Relaxed structures from a DFT study of these cases:
- tricarbonyl(trimethylenemethane)ruthenium adsorbed on a full inhibitor layer of butylphosphonic acid (bound by BuPO3H2 → PC4H10O3* + ½ H2; 5.6 per nm²) on bare TiN(100)
- the reaction [C4H10O3P]* + Ru(tmm)(CO)3 → [C4H10O3P]Ru(tmm)(CO)2* + CO (Ru(tmm)(CO)3 = tricarbonyl(trimethylenemethane)ruthenium) at a full inhibitor layer of butylphosphonic acid (bound by BuPO3H2 → PC4H10O3* + ½ H2; 5.6 per nm²) on bare TiN(100)
- the reaction Ru(tmm)(CO)3 → Ru(tmm)(CO)2* + CO* (Ru(tmm)(CO)3 = tricarbonyl(trimethylenemethane)ruthenium) at a full inhibitor layer of butylphosphonic acid (bound by BuPO3H2 → PC4H10O3* + ½ H2; 5.6 per nm²) on bare TiN(100)
- tricarbonyl(trimethylenemethane)ruthenium adsorbed on a full inhibitor layer of butylphosphonic acid (bound by BuPO3H2 → PC4H10O3* + ½ H2; 5.6 per nm²), less one molecule per cell, on bare TiN(100)
- the reaction Ru(tmm)(CO)3 → Ru(tmm)(CO)2* + CO* (Ru(tmm)(CO)3 = tricarbonyl(trimethylenemethane)ruthenium) at a full inhibitor layer of butylphosphonic acid (bound by BuPO3H2 → PC4H10O3* + ½ H2; 5.6 per nm²), less one molecule per cell, on bare TiN(100)
- the reaction [C4H10O3P]* + Ru(tmm)(CO)3 → [C4H10O3P]Ru(tmm)(CO)2* + CO (Ru(tmm)(CO)3 = tricarbonyl(trimethylenemethane)ruthenium) at a full inhibitor layer of butylphosphonic acid (bound by BuPO3H2 → PC4H10O3* + ½ H2; 5.6 per nm²), less one molecule per cell, on bare TiN(100)

They can include metastable forms and reference structures, such as a clean host or a free molecule. Learned potentials proposed many of the starting structures, and made any amorphous part.

A slab (C47H106N80O33P10RuTi80), relaxed in r2SCAN+rVV10 with the first 80 atoms held:
357
Lattice="13.3585 0 0 0 13.3585 0 0 0 32.5" pbc="T T F"
N 0 0 6
N 6.679 0 6
Ti 4.676 0.668 6
Ti 11.355 0.668 6
N 2.672 1.336 6
N 9.351 1.336 6
Ti 0.668 2.004 6
Ti 7.347 2.004 6
N 5.343 2.672 6
N 12.023 2.672 6
Ti 3.34 3.34 6
Ti 10.019 3.34 6
N 1.336 4.008 6
N 8.015 4.008 6
Ti 6.011 4.676 6
Ti 12.691 4.676 6
N 4.008 5.343 6
N 10.687 5.343 6
Ti 2.004 6.011 6
Ti 8.683 6.011 6
N 0 6.679 6
N 6.679 6.679 6
Ti 4.676 7.347 6
Ti 11.355 7.347 6
N 2.672 8.015 6
N 9.351 8.015 6
Ti 0.668 8.683 6
Ti 7.347 8.683 6
N 5.343 9.351 6
N 12.023 9.351 6
Ti 3.34 10.019 6
Ti 10.019 10.019 6
N 1.336 10.687 6
N 8.015 10.687 6
Ti 6.011 11.355 6
Ti 12.691 11.355 6
N 4.008 12.023 6
N 10.687 12.023 6
Ti 2.004 12.691 6
Ti 8.683 12.691 6
Ti 0 0 8.112
Ti 6.679 0 8.112
N 4.676 0.668 8.112
N 11.355 0.668 8.112
Ti 2.672 1.336 8.112
Ti 9.351 1.336 8.112
N 0.668 2.004 8.112
N 7.347 2.004 8.112
Ti 5.343 2.672 8.112
Ti 12.023 2.672 8.112
N 3.34 3.34 8.112
N 10.019 3.34 8.112
Ti 1.336 4.008 8.112
Ti 8.015 4.008 8.112
N 6.011 4.676 8.112
N 12.691 4.676 8.112
Ti 4.008 5.343 8.112
Ti 10.687 5.343 8.112
N 2.004 6.011 8.112
N 8.683 6.011 8.112
Ti 0 6.679 8.112
Ti 6.679 6.679 8.112
N 4.676 7.347 8.112
N 11.355 7.347 8.112
Ti 2.672 8.015 8.112
Ti 9.351 8.015 8.112
N 0.668 8.683 8.112
N 7.347 8.683 8.112
Ti 5.343 9.351 8.112
Ti 12.023 9.351 8.112
N 3.34 10.019 8.112
N 10.019 10.019 8.112
Ti 1.336 10.687 8.112
Ti 8.015 10.687 8.112
N 6.011 11.355 8.112
N 12.691 11.355 8.112
Ti 4.008 12.023 8.112
Ti 10.687 12.023 8.112
N 2.004 12.691 8.112
N 8.683 12.691 8.112
Ti 4.675 0.672 10.228
Ti 11.356 0.666 10.222
Ti 0.667 2.007 10.228
Ti 7.349 2.001 10.222
Ti 3.341 3.337 10.222
Ti 10.018 3.343 10.228
Ti 6.011 4.679 10.228
Ti 12.692 4.673 10.222
Ti 2.003 6.015 10.228
Ti 8.685 6.009 10.222
Ti 4.677 7.345 10.221
Ti 11.354 7.351 10.228
Ti 0.669 8.681 10.221
Ti 7.347 8.687 10.228
Ti 3.339 10.023 10.228
Ti 10.02 10.017 10.222
Ti 6.013 11.352 10.222
Ti 12.69 11.359 10.228
Ti 2.005 12.688 10.222
Ti 8.683 12.694 10.228
N 0.002 0.002 10.256
N 6.679 0 10.255
N 2.671 1.335 10.255
N 9.353 1.338 10.256
N 5.346 2.673 10.256
N 12.022 2.671 10.255
N 1.338 4.009 10.256
N 8.015 4.007 10.255
N 4.007 5.343 10.255
N 10.689 5.345 10.256
N -0.001 6.679 10.255
N 6.681 6.681 10.256
N 2.674 8.017 10.256
N 9.35 8.015 10.255
N 5.343 9.351 10.255
N 12.025 9.353 10.256
N 1.335 10.687 10.255
N 8.017 10.689 10.256
N 4.01 12.024 10.256
N 10.686 12.022 10.255
N 4.669 0.685 12.304
N 11.361 0.652 12.284
N 0.661 2.021 12.305
N 7.354 1.988 12.284
N 3.346 3.324 12.284
N 10.012 3.357 12.305
N 6.005 4.692 12.304
N 12.697 4.659 12.284
N 1.997 6.028 12.303
N 8.689 5.995 12.284
N 4.682 7.331 12.283
N 11.348 7.364 12.304
N 0.674 8.667 12.283
N 7.34 8.7 12.304
N 3.333 10.036 12.304
N 10.025 10.003 12.284
N 6.018 11.339 12.284
N 12.684 11.372 12.304
N 2.01 12.674 12.284
N 8.676 12.708 12.304
Ti 0 0.003 12.36
Ti 6.685 0.001 12.375
Ti 2.677 1.337 12.375
Ti 9.351 1.339 12.36
Ti 5.343 2.675 12.36
Ti 12.028 2.673 12.376
Ti 1.335 4.01 12.359
Ti 8.02 4.009 12.376
Ti 4.013 5.345 12.374
Ti 10.686 5.346 12.359
Ti 0.005 6.68 12.375
Ti 6.679 6.682 12.36
Ti 2.671 8.018 12.359
Ti 9.356 8.016 12.376
Ti 5.349 9.352 12.376
Ti 12.022 9.354 12.359
Ti 1.341 10.688 12.375
Ti 8.015 10.69 12.36
Ti 4.007 12.026 12.359
Ti 10.692 12.024 12.376
O 3.83 5.219 14.348
O 0.202 0.098 14.445
O 2.496 1.206 14.352
O 9.553 1.435 14.445
O 11.846 2.544 14.353
O 5.544 2.77 14.445
O 7.838 3.88 14.352
O 1.537 4.107 14.442
O 10.887 5.443 14.443
O 13.18 6.552 14.35
O 6.879 6.78 14.444
O 9.173 7.888 14.352
O 2.872 8.115 14.444
O 5.166 9.222 14.352
O 12.223 9.45 14.443
O 1.159 10.557 14.351
O 8.217 10.788 14.445
O 10.511 11.896 14.352
O 4.208 12.122 14.444
O 6.503 13.231 14.352
P 1.313 0.824 15.225
P 10.662 2.164 15.226
P 6.653 3.499 15.225
P 2.646 4.837 15.22
P 11.996 6.172 15.223
P 7.989 7.507 15.225
P 3.982 8.841 15.225
P 13.334 10.176 15.224
P 9.327 11.515 15.226
P 5.319 12.848 15.225
H 8.925 0.255 15.292
H 4.916 1.587 15.293
H 0.908 2.922 15.291
H 10.258 4.263 15.288
H 6.251 5.598 15.289
H 2.243 6.935 15.287
H 11.592 8.27 15.287
H 7.589 9.606 15.291
H 3.58 10.939 15.291
H 12.931 12.275 15.29
O 4.768 0.796 15.894
O 0.76 2.131 15.893
O 10.108 3.472 15.89
O 6.1 4.807 15.89
O 2.092 6.143 15.887
O 11.442 7.479 15.888
O 7.437 8.815 15.892
O 3.43 10.148 15.893
O 12.782 11.483 15.891
O 8.776 12.822 15.893
H 11.323 0.17 16.305
H 7.318 1.505 16.299
H 3.31 2.841 16.288
H 12.657 4.177 16.299
H 8.651 5.511 16.298
H 4.644 6.844 16.295
H 0.635 8.178 16.294
H 9.99 9.518 16.297
H 5.982 10.849 16.29
H 1.977 12.186 16.292
C 11.196 1.202 16.639
C 7.188 2.536 16.636
C 3.18 3.872 16.628
C 12.529 5.209 16.635
C 8.522 6.542 16.636
C 4.514 7.874 16.635
C 0.508 9.209 16.633
C 9.862 10.549 16.635
C 5.854 11.879 16.632
C 1.847 13.215 16.634
H 2.842 0.246 16.861
H 12.192 1.592 16.859
H 8.182 2.927 16.861
H 4.175 4.261 16.857
H 0.166 5.598 16.858
H 9.517 6.932 16.861
H 5.51 8.263 16.86
H 1.504 9.597 16.857
H 10.859 10.938 16.857
H 6.85 12.268 16.855
H 1.294 3.574 17.649
H 9.325 0.892 17.685
H 5.31 2.225 17.669
H 10.651 4.905 17.671
H 6.644 6.234 17.671
H 2.636 7.565 17.669
H 11.991 8.896 17.67
H 7.988 10.242 17.675
H 3.979 11.571 17.672
H 13.324 12.907 17.662
C 10.326 1.27 17.895
C 6.311 2.596 17.888
C 2.299 3.93 17.875
C 11.654 5.273 17.887
C 7.646 6.602 17.889
C 3.639 7.931 17.888
C 12.993 9.269 17.886
C 8.991 10.611 17.89
C 4.984 11.935 17.887
C 0.969 13.269 17.886
H 0.87 0.948 18.221
H 10.216 2.313 18.21
H 6.205 3.637 18.213
H 2.205 4.968 18.211
H 11.551 6.315 18.21
H 7.543 7.643 18.214
H 3.537 8.971 18.217
H 12.885 10.31 18.208
H 8.888 11.653 18.214
H 4.885 12.974 18.22
H 7.097 0.748 18.648
H 3.061 2.065 18.614
H 4.411 6.076 18.645
H 5.747 10.074 18.638
H 1.744 11.409 18.628
H 12.422 3.422 18.657
H 8.419 4.75 18.651
H 0.414 7.423 18.656
H 9.763 8.76 18.656
H 11.109 12.789 18.676
C 10.94 0.456 19.029
C 6.915 1.766 19.016
C 2.886 3.08 18.995
C 12.257 4.446 19.017
C 8.25 5.772 19.016
C 4.241 7.096 19.014
C 0.242 8.445 19.016
C 9.597 9.783 19.017
C 5.591 11.096 19.007
C 1.563 12.422 19.007
H 6.586 11.484 19.247
H 11.931 0.86 19.265
H 7.898 2.171 19.277
H 3.871 3.472 19.268
H 13.249 4.841 19.261
H 9.24 6.168 19.264
H 5.23 7.492 19.265
H 1.231 8.846 19.262
H 10.589 10.179 19.261
H 2.547 12.821 19.279
H 5.062 1.269 20.026
H 1.017 2.598 19.991
H 2.394 6.617 20.05
H 13.053 11.936 19.999
H 10.412 3.987 20.062
H 6.406 5.295 20.059
H 11.759 7.968 20.061
H 7.756 9.313 20.067
H 3.749 10.645 20.066
H 9.106 13.35 20.092
C 2.001 3.011 20.23
C 0.676 12.351 20.242
C 10.089 0.429 20.29
C 6.037 1.706 20.258
C 11.397 4.412 20.272
C 7.387 5.729 20.269
C 3.376 7.047 20.265
C 12.739 8.405 20.27
C 8.739 9.746 20.273
C 4.74 11.06 20.268
H 9.93 1.438 20.68
H 5.862 2.704 20.67
H 1.844 4.004 20.663
H 11.241 5.418 20.671
H 7.223 6.732 20.671
H 3.213 8.049 20.672
H 12.573 9.41 20.668
H 8.578 10.752 20.671
H 4.6 12.065 20.674
H 0.512 13.343 20.672
H 6.501 1.097 21.039
H 2.449 2.381 21
H 3.841 6.442 21.046
H 5.207 10.451 21.045
H 1.12 11.716 21.014
H 11.862 3.809 21.054
H 7.857 5.13 21.053
H 13.211 7.809 21.055
H 9.209 9.149 21.058
H 10.567 13.201 21.077
H 2.722 13.226 21.956
H 4.247 0.84 22.284
O 13.003 1.813 22.624
C 3.366 0.351 22.681
C 0.621 1.753 23.219
O 3.487 4.249 23.347
C 3.001 3.268 23.678
H 1.481 12.216 23.834
C 3.401 13.208 24.019
Ru 2.259 1.581 24.189
C 2.152 12.723 24.516
H 5.053 1.136 24.586
C 4.155 0.644 24.938
H 2.081 12.435 25.558
C 1.57 2.125 25.89
H 4.131 0.39 25.99
O 1.184 2.417 26.926

A slab (C47H106N80O33P10RuTi80), relaxed in r2SCAN+rVV10 with the first 80 atoms held:
357
Lattice="13.3585 0 0 0 13.3585 0 0 0 32.5" pbc="T T F"
N 0 0 6
N 6.679 0 6
Ti 4.676 0.668 6
Ti 11.355 0.668 6
N 2.672 1.336 6
N 9.351 1.336 6
Ti 0.668 2.004 6
Ti 7.347 2.004 6
N 5.343 2.672 6
N 12.023 2.672 6
Ti 3.34 3.34 6
Ti 10.019 3.34 6
N 1.336 4.008 6
N 8.015 4.008 6
Ti 6.011 4.676 6
Ti 12.691 4.676 6
N 4.008 5.343 6
N 10.687 5.343 6
Ti 2.004 6.011 6
Ti 8.683 6.011 6
N 0 6.679 6
N 6.679 6.679 6
Ti 4.676 7.347 6
Ti 11.355 7.347 6
N 2.672 8.015 6
N 9.351 8.015 6
Ti 0.668 8.683 6
Ti 7.347 8.683 6
N 5.343 9.351 6
N 12.023 9.351 6
Ti 3.34 10.019 6
Ti 10.019 10.019 6
N 1.336 10.687 6
N 8.015 10.687 6
Ti 6.011 11.355 6
Ti 12.691 11.355 6
N 4.008 12.023 6
N 10.687 12.023 6
Ti 2.004 12.691 6
Ti 8.683 12.691 6
Ti 0 0 8.112
Ti 6.679 0 8.112
N 4.676 0.668 8.112
N 11.355 0.668 8.112
Ti 2.672 1.336 8.112
Ti 9.351 1.336 8.112
N 0.668 2.004 8.112
N 7.347 2.004 8.112
Ti 5.343 2.672 8.112
Ti 12.023 2.672 8.112
N 3.34 3.34 8.112
N 10.019 3.34 8.112
Ti 1.336 4.008 8.112
Ti 8.015 4.008 8.112
N 6.011 4.676 8.112
N 12.691 4.676 8.112
Ti 4.008 5.343 8.112
Ti 10.687 5.343 8.112
N 2.004 6.011 8.112
N 8.683 6.011 8.112
Ti 0 6.679 8.112
Ti 6.679 6.679 8.112
N 4.676 7.347 8.112
N 11.355 7.347 8.112
Ti 2.672 8.015 8.112
Ti 9.351 8.015 8.112
N 0.668 8.683 8.112
N 7.347 8.683 8.112
Ti 5.343 9.351 8.112
Ti 12.023 9.351 8.112
N 3.34 10.019 8.112
N 10.019 10.019 8.112
Ti 1.336 10.687 8.112
Ti 8.015 10.687 8.112
N 6.011 11.355 8.112
N 12.691 11.355 8.112
Ti 4.008 12.023 8.112
Ti 10.687 12.023 8.112
N 2.004 12.691 8.112
N 8.683 12.691 8.112
Ti 4.675 0.671 10.228
Ti 11.356 0.666 10.222
Ti 0.667 2.007 10.228
Ti 7.349 2.001 10.222
Ti 3.341 3.337 10.222
Ti 10.018 3.343 10.228
Ti 6.011 4.679 10.228
Ti 12.692 4.673 10.222
Ti 2.003 6.015 10.228
Ti 8.684 6.009 10.222
Ti 4.677 7.345 10.222
Ti 11.354 7.351 10.228
Ti 0.67 8.681 10.222
Ti 7.347 8.687 10.228
Ti 3.339 10.022 10.228
Ti 10.02 10.017 10.222
Ti 6.013 11.352 10.222
Ti 12.69 11.358 10.228
Ti 2.005 12.688 10.222
Ti 8.683 12.694 10.228
N 0.002 0.002 10.257
N 6.679 -0.001 10.256
N 2.671 1.335 10.255
N 9.353 1.337 10.257
N 5.346 2.673 10.257
N 12.022 2.671 10.256
N 1.338 4.009 10.256
N 8.014 4.007 10.256
N 4.007 5.343 10.255
N 10.689 5.345 10.256
N -0.001 6.679 10.255
N 6.682 6.681 10.256
N 2.674 8.017 10.256
N 9.35 8.015 10.256
N 5.343 9.35 10.256
N 12.025 9.353 10.256
N 1.335 10.686 10.255
N 8.017 10.688 10.257
N 4.01 12.024 10.256
N 10.686 12.022 10.256
N 4.669 0.684 12.304
N 11.361 0.652 12.284
N 0.661 2.02 12.304
N 7.354 1.987 12.284
N 3.346 3.323 12.283
N 10.012 3.356 12.304
N 6.005 4.692 12.304
N 12.697 4.659 12.283
N 1.997 6.028 12.303
N 8.689 5.995 12.283
N 4.682 7.331 12.283
N 11.348 7.364 12.303
N 0.674 8.666 12.283
N 7.341 8.7 12.304
N 3.333 10.035 12.303
N 10.025 10.003 12.283
N 6.018 11.338 12.284
N 12.684 11.371 12.303
N 2.01 12.674 12.283
N 8.677 12.707 12.304
Ti 0 0.003 12.36
Ti 6.685 0.001 12.375
Ti 2.677 1.337 12.375
Ti 9.351 1.338 12.361
Ti 5.343 2.674 12.36
Ti 12.028 2.672 12.376
Ti 1.335 4.01 12.36
Ti 8.02 4.008 12.375
Ti 4.013 5.344 12.374
Ti 10.686 5.346 12.36
Ti 0.005 6.68 12.375
Ti 6.679 6.682 12.36
Ti 2.671 8.018 12.359
Ti 9.356 8.016 12.375
Ti 5.349 9.352 12.375
Ti 12.022 9.354 12.359
Ti 1.341 10.687 12.375
Ti 8.015 10.69 12.361
Ti 4.007 12.025 12.36
Ti 10.693 12.024 12.375
O 3.831 5.216 14.349
O 0.203 0.098 14.445
O 2.497 1.207 14.352
O 9.553 1.434 14.446
O 11.847 2.543 14.353
O 5.544 2.769 14.445
O 7.838 3.879 14.352
O 1.536 4.105 14.443
O 10.887 5.441 14.442
O 13.181 6.551 14.35
O 6.879 6.778 14.444
O 9.173 7.886 14.351
O 2.873 8.114 14.443
O 5.167 9.221 14.352
O 12.223 9.449 14.442
O 1.16 10.556 14.351
O 8.218 10.787 14.445
O 10.512 11.895 14.352
O 4.209 12.121 14.444
O 6.503 13.229 14.352
P 1.314 0.825 15.225
P 10.662 2.162 15.226
P 6.654 3.497 15.225
P 2.646 4.835 15.222
P 11.996 6.169 15.223
P 7.989 7.506 15.225
P 3.983 8.84 15.225
P 13.334 10.174 15.223
P 9.328 11.513 15.226
P 5.32 12.847 15.225
H 8.926 0.253 15.293
H 4.916 1.586 15.294
H 0.908 2.922 15.294
H 10.258 4.261 15.289
H 6.251 5.596 15.29
H 2.244 6.933 15.286
H 11.592 8.268 15.286
H 7.589 9.604 15.291
H 3.58 10.938 15.291
H 12.932 12.272 15.291
O 4.768 0.794 15.895
O 0.762 2.13 15.895
O 10.109 3.47 15.891
O 6.101 4.805 15.892
O 2.092 6.142 15.887
O 11.442 7.477 15.888
O 7.438 8.813 15.892
O 3.431 10.147 15.893
O 12.784 11.481 15.893
O 8.777 12.82 15.895
H 11.322 0.168 16.305
H 7.316 1.501 16.298
H 3.305 2.839 16.297
H 12.656 4.174 16.3
H 8.65 5.509 16.297
H 4.642 6.841 16.295
H 0.634 8.173 16.29
H 9.989 9.515 16.296
H 5.982 10.847 16.289
H 1.978 12.185 16.287
C 11.197 1.2 16.639
C 7.188 2.533 16.636
C 3.179 3.872 16.632
C 12.529 5.206 16.635
C 8.522 6.54 16.636
C 4.515 7.872 16.635
C 0.508 9.204 16.631
C 9.864 10.547 16.635
C 5.855 11.877 16.631
C 1.849 13.214 16.632
H 2.844 0.244 16.859
H 12.194 1.589 16.858
H 8.184 2.922 16.86
H 4.175 4.26 16.857
H 0.167 5.595 16.858
H 9.518 6.928 16.86
H 5.512 8.259 16.858
H 1.505 9.59 16.855
H 10.861 10.934 16.856
H 6.852 12.264 16.854
H 9.326 0.893 17.688
H 5.309 2.228 17.67
H 1.299 3.57 17.665
H 10.652 4.903 17.673
H 6.644 6.234 17.672
H 2.638 7.567 17.671
H 11.992 8.89 17.67
H 7.989 10.242 17.676
H 3.981 11.569 17.673
H 13.323 12.916 17.656
C 10.328 1.268 17.896
C 6.313 2.593 17.888
C 2.302 3.939 17.882
C 11.655 5.273 17.888
C 7.648 6.601 17.889
C 3.642 7.932 17.889
C 12.993 9.263 17.885
C 8.993 10.609 17.89
C 4.986 11.932 17.888
C 0.972 13.263 17.883
H 0.885 0.94 18.231
H 10.222 2.312 18.213
H 6.213 3.634 18.216
H 2.198 4.982 18.202
H 11.551 6.316 18.207
H 7.546 7.642 18.214
H 3.542 8.973 18.217
H 12.884 10.305 18.206
H 8.894 11.65 18.216
H 4.888 12.971 18.221
H 7.089 0.739 18.644
H 4.406 6.076 18.649
H 5.746 10.069 18.637
H 1.731 11.387 18.601
H 3.071 2.092 18.659
H 12.423 3.425 18.667
H 8.418 4.748 18.652
H 0.414 7.418 18.656
H 9.759 8.754 18.654
H 11.106 12.785 18.675
C 10.943 0.453 19.029
C 6.914 1.758 19.014
C 2.901 3.117 19.016
C 12.259 4.451 19.021
C 8.251 5.771 19.016
C 4.243 7.098 19.015
C 0.243 8.441 19.015
C 9.599 9.778 19.016
C 5.593 11.091 19.006
C 1.556 12.397 18.994
H 6.59 11.476 19.243
H 11.936 0.852 19.262
H 7.9 2.156 19.274
H 3.89 3.515 19.266
H 13.251 4.847 19.263
H 9.243 6.165 19.262
H 5.236 7.489 19.261
H 1.233 8.841 19.259
H 10.593 10.17 19.257
H 2.543 12.784 19.272
H 5.06 1.272 20.028
H 13.044 11.905 19.977
H 1.051 2.647 20.053
H 10.414 3.998 20.071
H 6.408 5.3 20.063
H 2.397 6.636 20.059
H 11.761 7.967 20.063
H 7.758 9.318 20.071
H 3.752 10.649 20.07
H 9.11 13.356 20.098
C 0.667 12.315 20.226
C 10.095 0.43 20.292
C 6.039 1.701 20.258
C 2.032 3.083 20.264
C 11.399 4.425 20.277
C 7.391 5.732 20.271
C 3.383 7.059 20.27
C 12.742 8.402 20.27
C 8.744 9.745 20.275
C 4.747 11.059 20.269
H 9.945 1.439 20.684
H 5.871 2.7 20.671
H 1.867 4.09 20.659
H 11.243 5.434 20.668
H 7.231 6.736 20.671
H 3.231 8.063 20.674
H 12.578 9.407 20.668
H 8.59 10.752 20.673
H 4.614 12.064 20.678
H 0.504 13.303 20.666
H 6.5 1.089 21.037
H 5.212 10.446 21.045
H 1.11 11.67 20.991
H 2.497 2.49 21.053
H 11.864 3.828 21.063
H 7.861 5.133 21.054
H 3.846 6.452 21.051
H 13.214 7.805 21.054
H 9.213 9.145 21.057
H 10.573 13.198 21.078
H 2.718 13.307 21.803
H 4.199 0.906 22.322
O 12.902 1.751 22.529
C 3.309 0.361 22.611
C 0.496 1.639 23.156
H 1.403 12.07 23.487
O 3.27 4.17 23.69
C 2.808 3.143 23.894
C 3.285 13.072 23.887
Ru 2.09 1.393 24.181
C 2.023 12.511 24.257
H 4.872 0.959 24.684
C 3.967 0.416 24.929
H 1.904 12.107 25.255
H 3.894 0.044 25.943
C 1.306 1.728 25.895
O 0.859 1.895 26.934
